Relaxed crystal structures

V2P4S13 (P-1), relaxed in r2SCAN+rVV10:
{"group": "P-1", "cell": {"a": 9.112, "b": 9.717, "c": 11.637, "alpha": 72.34, "beta": 69.34, "gamma": 69.78}, "sites": [["V", "2i", 0.1021, 0.0034, 0.1122], ["V", "2i", 0.3953, 0.4976, 0.3889], ["P", "2i", 0.0027, 0.257, 0.8937], ["P", "2i", 0.2594, 0.4286, 0.2228], ["P", "2i", 0.2761, 0.0659, 0.2523], ["P", "2i", 0.3744, 0.7677, 0.4789], ["S", "2i", 0.0263, 0.1788, 0.7432], ["S", "2i", 0.0363, 0.1344, 0.2849], ["S", "2i", 0.0747, 0.5069, 0.1284], ["S", "2i", 0.1547, 0.8464, 0.9587], ["S", "2i", 0.1739, 0.3904, 0.408], ["S", "2i", 0.1962, 0.7069, 0.456], ["S", "2i", 0.2062, 0.2066, 0.9434], ["S", "2i", 0.3591, 0.999, 0.4155], ["S", "2i", 0.3679, 0.9133, 0.1431], ["S", "2i", 0.3809, 0.7335, 0.6552], ["S", "2i", 0.4006, 0.2339, 0.1472], ["S", "2i", 0.4164, 0.5551, 0.1672], ["S", "2i", 0.4126, 0.3674, 0.612]]}

Ba3PS (P3m1), relaxed in r2SCAN+rVV10:
{"group": "P3m1", "cell": {"a": 4.638, "c": 11.253}, "sites": [["Ba", "1a", 0, 0, 0.1944], ["P", "1b", "1/3", "2/3", 0.3366], ["Ba", "1c", "2/3", "1/3", 0.4959], ["S", "1a", 0, 0, 0.6858], ["Ba", "1b", "1/3", "2/3", 0.8182]]}

Ba6P2S3 (P-3m1), relaxed in r2SCAN+rVV10:
{"group": "P-3m1", "cell": {"a": 4.715, "c": 19.674}, "sites": [["S", "1a", 0, 0, 0], ["Ba", "2d", "1/3", "2/3", 0.0897], ["S", "2d", "2/3", "1/3", 0.1795], ["Ba", "2c", 0, 0, 0.2687], ["P", "2d", "1/3", "2/3", 0.372], ["Ba", "2d", "2/3", "1/3", 0.4371]]}

Ba2P (Fm-3m), relaxed in r2SCAN+rVV10:
{"group": "Fm-3m", "cell": {"a": 7.641}, "sites": [["Ba", "8c", 0.25, 0.25, 0.25], ["P", "4a", 0, 0, 0]]}

Ba5PS3 (P2/m), relaxed in r2SCAN+rVV10:
{"group": "P2/m", "cell": {"a": 7.9, "b": 4.574, "c": 18.925, "beta": 97.96}, "sites": [["Ba", "1a", 0, 0, 0], ["Ba", "1e", 0.5, 0.5, 0], ["S", "2m", 0.6974, 0, 0.0978], ["S", "2n", 0.2001, 0.5, 0.0972], ["Ba", "2m", 0.3936, 0, 0.1942], ["Ba", "2n", 0.9011, 0.5, 0.1951], ["P", "2m", 0.0995, 0, 0.3018], ["S", "2n", 0.5989, 0.5, 0.2978], ["Ba", "2m", 0.7942, 0, 0.3837], ["Ba", "2n", 0.2942, 0.5, 0.3861]]}

Ra5PS3 (P2/m), relaxed in r2SCAN+rVV10:
{"group": "P2/m", "cell": {"a": 8.114, "b": 4.698, "c": 19.876, "beta": 98.18}, "sites": [["Ra", "1a", 0, 0, 0], ["Ra", "1e", 0.5, 0.5, 0], ["S", "2m", 0.6984, 0, 0.0961], ["S", "2n", 0.2012, 0.5, 0.0958], ["Ra", "2m", 0.3961, 0, 0.1914], ["Ra", "2n", 0.9031, 0.5, 0.1919], ["P", "2m", 0.1027, 0, 0.2969], ["S", "2n", 0.6017, 0.5, 0.2935], ["Ra", "2m", 0.7994, 0, 0.3785], ["Ra", "2n", 0.2968, 0.5, 0.3808]]}

Ba21P4S14 (C2/m), relaxed in r2SCAN+rVV10:
{"group": "C2/m", "cell": {"a": 7.902, "b": 13.688, "c": 26.575, "beta": 95.68}, "sites": [["Ba", "2a", 0, 0, 0], ["Ba", "4g", 0, 0.3334, 0], ["S", "4i", 0.3562, 0, 0.0691], ["S", "8j", 0.3564, 0.3333, 0.0691], ["Ba", "4i", 0.7127, 0, 0.1384], ["Ba", "8j", 0.7127, 0.3333, 0.1382], ["S", "4i", 0.0683, 0, 0.2075], ["S", "8j", 0.0694, 0.3337, 0.2075], ["Ba", "4i", 0.4214, 0, 0.2764], ["Ba", "8j", 0.4274, 0.3313, 0.2764], ["S", "4i", 0.7828, 0, 0.3496], ["P", "8j", 0.7846, 0.3332, 0.3538], ["Ba", "4i", 0.1336, 0, 0.4104], ["Ba", "8j", 0.1382, 0.3349, 0.4106]]}

Ba21P4S14 (C2/m), no spin, relaxed in r2SCAN+rVV10:
{"group": "C2/m", "cell": {"a": 7.9, "b": 13.682, "c": 26.765, "beta": 95.86}, "sites": [["Ba", "2a", 0, 0, 0], ["Ba", "4g", 0, 0.3334, 0], ["S", "4i", 0.357, 0, 0.0687], ["S", "8j", 0.3571, 0.3333, 0.0687], ["Ba", "4i", 0.7142, 0, 0.1375], ["Ba", "8j", 0.7141, 0.3333, 0.1373], ["S", "4i", 0.0706, 0, 0.2062], ["S", "8j", 0.0716, 0.3337, 0.2061], ["Ba", "4i", 0.4243, 0, 0.2746], ["Ba", "8j", 0.4303, 0.3313, 0.2746], ["S", "4i", 0.7861, 0, 0.3471], ["P", "8j", 0.7884, 0.3331, 0.3516], ["Ba", "4i", 0.1374, 0, 0.4077], ["Ba", "8j", 0.1425, 0.335, 0.4079]]}

Ra4P2S (I-42d), relaxed in r2SCAN+rVV10:
{"group": "I-42d", "cell": {"a": 9.998, "c": 9.957}, "sites": [["S", "4a", 0, 0, 0], ["P", "8d", 0.6271, 0.25, 0.125], ["Ra", "16e", 0.932, 0.1836, 0.3116]]}

Ra5PS3 (P21/m), relaxed in r2SCAN+rVV10:
{"group": "P2_1/m", "cell": {"a": 7.992, "b": 4.66, "c": 19.708, "beta": 97.5}, "sites": [["Ra", "2e", 0.7294, 0.25, 0.9955], ["P", "2e", 0.4475, 0.25, 0.1017], ["Ra", "2e", 0.1647, 0.25, 0.2079], ["Ra", "2e", 0.3589, 0.25, 0.7962], ["S", "2e", 0.5155, 0.25, 0.3091], ["S", "2e", 0.9777, 0.25, 0.7], ["Ra", "2e", 0.8853, 0.25, 0.4004], ["Ra", "2e", 0.6166, 0.25, 0.5955], ["S", "2e", 0.2458, 0.25, 0.5018]]}

Ra5PS3 (Cm), relaxed in r2SCAN+rVV10:
{"group": "Cm", "cell": {"a": 14.844, "b": 6.615, "c": 10.517, "beta": 135.05}, "sites": [["P", "2a", 0.4, 0, 0.2], ["S", "2a", 0.5988, 0, 0.8032], ["S", "2a", 0.2056, 0, 0.6078], ["S", "2a", 0.7987, 0, 0.406], ["Ra", "2a", 0.5011, 0, 0.0067], ["Ra", "2a", 0.8952, 0, 0.2096], ["Ra", "2a", 0.1088, 0, 0.8012], ["Ra", "2a", 0.689, 0, 0.5874], ["Ra", "2a", 0.3104, 0, 0.4158]]}
